Relaxed point defects in Ga2NaKO4 (I-4)

Each is one defect in a periodic cell, named by the atoms that it adds and removes. Nearby atoms may have rearranged, and its site needn't be the most stable one. Unless it was free, the lattice is the bulk crystal's, which may come from another functional.

Mg in place of one Ga atom (Ga15K8MgNa8O32, charge -1), relaxed in r2SCAN:
64
Lattice="5.4353 5.4353 -7.5737 5.4353 5.4353 7.5737 5.4353 -5.4353 -7.5737" pbc="T T T"
O 9.582 1.892 -12.233
Ga 13.577 2.716 -11.34
O 8.985 -1.268 -10.503
Ga 8.155 0.017 -9.471
K 10.845 2.719 -9.509
O 12.272 4.606 -8.469
O 6.866 -0.808 -8.44
O 9.434 0.831 -8.413
O 6.961 4.55 -8.413
Ga 5.437 -0.001 -7.562
Na 13.596 2.736 -7.627
Na 8.134 2.722 -7.522
O 6.318 -3.914 -6.735
O 6.264 1.399 -6.683
O 11.705 1.437 -6.74
O 10.068 4.007 -6.706
Ga 5.467 -2.714 -5.685
Ga 5.405 2.71 -5.685
Ga 10.893 2.715 -5.68
K 8.13 5.441 -5.748
K 13.612 5.424 -5.746
K 8.152 -0.029 -5.643
O 9.605 1.887 -4.65
O 6.726 3.54 -4.66
O 6.688 -1.881 -4.557
O 4.187 1.876 -4.553
O 12.178 3.536 -4.637
O 9.566 7.329 -4.643
Na 5.438 5.435 -3.867
Na 5.436 -0.003 -3.789
Ga 2.733 2.713 -3.763
Ga 8.152 2.702 -3.814
Na 10.868 5.432 -3.788
O 3.556 -1.252 -3.022
O 7.314 1.245 -3.026
O 8.979 -1.293 -2.919
O 8.974 4.126 -2.938
O 7.325 6.699 -2.931
O 12.768 6.736 -2.941
Ga 2.725 -0.033 -1.889
Ga 8.147 0.027 -1.895
K 5.464 2.711 -1.933
Ga 8.154 5.413 -1.898
K 10.865 2.694 -1.827
K 10.882 8.174 -1.83
O 4.035 0.826 -0.89
O 9.445 6.239 -0.871
O 9.35 0.879 -0.848
O 6.874 4.602 -0.841
Ga 5.438 -0.001 -0.014
Na 2.713 2.695 -0.049
Na 8.176 2.709 0.043
Ga 5.437 5.434 -0.003
Mg 10.871 10.867 -0.002
O 4.605 3.995 0.833
O 9.988 9.344 0.837
O 6.246 1.429 0.863
O 10.044 4.033 0.891
Ga 5.418 2.717 1.893
K 8.156 5.459 1.934
O 6.7 3.546 2.929
Ga 8.155 2.728 3.761
Na 5.434 5.435 3.868
O 7.331 6.723 4.659

Mg in place of one Ga atom (Ga15K8MgNa8O32, charge +1, atomic moments summing to 1.7 μB), relaxed in r2SCAN:
64
Lattice="5.4353 5.4353 -7.5737 5.4353 5.4353 7.5737 5.4353 -5.4353 -7.5737" pbc="T T T"
O 9.613 1.855 -12.246
O 8.979 -1.313 -10.475
Ga 8.155 0.008 -9.482
K 10.859 2.737 -9.456
O 6.853 -0.815 -8.464
O 9.437 0.821 -8.431
O 12.326 4.653 -8.417
O 7.021 4.593 -8.296
Na 8.174 -2.659 -7.673
Na 8.205 2.673 -7.471
Mg 5.434 5.434 -7.549
Ga 10.872 5.435 -7.542
O 6.269 -3.844 -6.819
O 6.25 1.414 -6.709
O 11.693 1.435 -6.73
O 10.069 4.006 -6.704
K 8.145 -0.026 -5.689
Ga 10.886 2.709 -5.668
K 13.608 5.383 -5.724
K 8.132 5.485 -5.722
Ga 5.456 -2.672 -5.64
Ga 5.418 2.668 -5.641
O 9.565 1.895 -4.672
O 6.696 3.575 -4.671
O 6.72 -1.878 -4.565
O 4.155 1.874 -4.564
O 12.159 3.524 -4.615
O 9.587 7.34 -4.617
Na 5.436 -0.004 -3.816
Ga 8.135 2.739 -3.835
Na 10.872 5.431 -3.767
Ga 2.701 2.701 -3.744
Na 5.437 5.432 -3.679
Ga 8.175 8.166 -3.747
O 3.565 -1.287 -3.017
O 7.306 1.28 -3.021
O 8.962 4.149 -2.966
O 12.781 6.715 -2.969
O 9.014 -1.256 -2.914
O 7.332 6.743 -2.904
Ga 8.136 0.046 -1.951
Ga 2.735 -0.052 -1.949
K 5.451 2.694 -1.88
K 10.815 2.7 -1.873
Ga 8.154 5.424 -1.908
K 10.929 8.166 -1.872
O 6.871 4.612 -0.857
O 9.454 6.249 -0.887
O 3.98 0.779 -0.843
O 9.284 0.838 -0.726
Na 8.133 8.093 -0.095
Ga 5.437 5.434 -0.008
Ga 10.872 5.434 -0.027
Na 8.104 2.76 0.102
O 4.616 3.997 0.843
O 10.039 9.277 0.758
O 6.242 1.429 0.866
O 10.061 4.017 0.863
Ga 5.423 2.723 1.904
K 8.165 5.455 1.883
O 6.745 3.537 2.901
Ga 8.173 2.691 3.738
Na 5.437 5.432 3.658
O 7.296 6.686 4.66

Mg in place of one Ga atom (Ga15K8MgNa8O32, atomic moments summing to 0.9 μB), relaxed in r2SCAN:
64
Lattice="5.4353 5.4353 -7.5737 5.4353 5.4353 7.5737 5.4353 -5.4353 -7.5737" pbc="T T T"
O 9.604 1.866 -12.246
Ga 13.598 2.731 -11.319
O 8.981 -1.301 -10.478
Ga 8.152 0.01 -9.478
K 10.846 2.729 -9.473
O 6.855 -0.813 -8.456
O 12.287 4.622 -8.451
O 9.433 0.822 -8.421
O 7.004 4.58 -8.331
Na 8.164 -2.692 -7.666
Ga 10.871 5.434 -7.571
Na 8.181 2.695 -7.474
O 6.292 -3.868 -6.807
O 6.25 1.413 -6.694
O 11.697 1.437 -6.733
O 10.065 4.012 -6.699
Ga 5.475 -2.697 -5.659
K 8.143 -0.031 -5.67
Ga 5.4 2.692 -5.659
Ga 10.888 2.718 -5.674
K 13.607 5.391 -5.744
K 8.131 5.478 -5.735
O 9.577 1.891 -4.671
O 6.704 3.564 -4.67
O 6.708 -1.879 -4.555
O 4.167 1.873 -4.555
O 12.167 3.525 -4.618
O 9.58 7.341 -4.619
Na 5.436 -0.004 -3.792
Ga 8.139 2.725 -3.83
Na 10.872 5.431 -3.783
Ga 2.713 2.699 -3.746
Na 5.436 5.432 -3.728
O 3.556 -1.278 -3.016
O 7.313 1.27 -3.021
O 8.967 4.142 -2.96
O 12.778 6.72 -2.965
O 9.001 -1.265 -2.911
O 7.33 6.73 -2.905
Ga 2.738 -0.043 -1.915
Ga 8.132 0.038 -1.915
K 5.464 2.701 -1.898
K 10.827 2.686 -1.852
Ga 8.158 5.42 -1.903
K 10.919 8.177 -1.856
O 4.013 0.811 -0.873
O 9.454 6.246 -0.881
O 9.303 0.854 -0.77
O 6.877 4.608 -0.846
Na 8.14 8.126 -0.098
Mg 10.868 0.004 -0.001
Ga 5.438 5.433 -0.004
Ga 10.873 5.435 -0.01
Na 8.136 2.733 0.093
O 4.613 3.996 0.842
O 10.019 9.302 0.766
O 6.244 1.424 0.867
O 10.063 4.022 0.882
Ga 5.422 2.714 1.899
K 8.165 5.461 1.902
O 6.731 3.541 2.905
Ga 8.168 2.704 3.742
Na 5.434 5.433 3.716
O 7.307 6.693 4.66
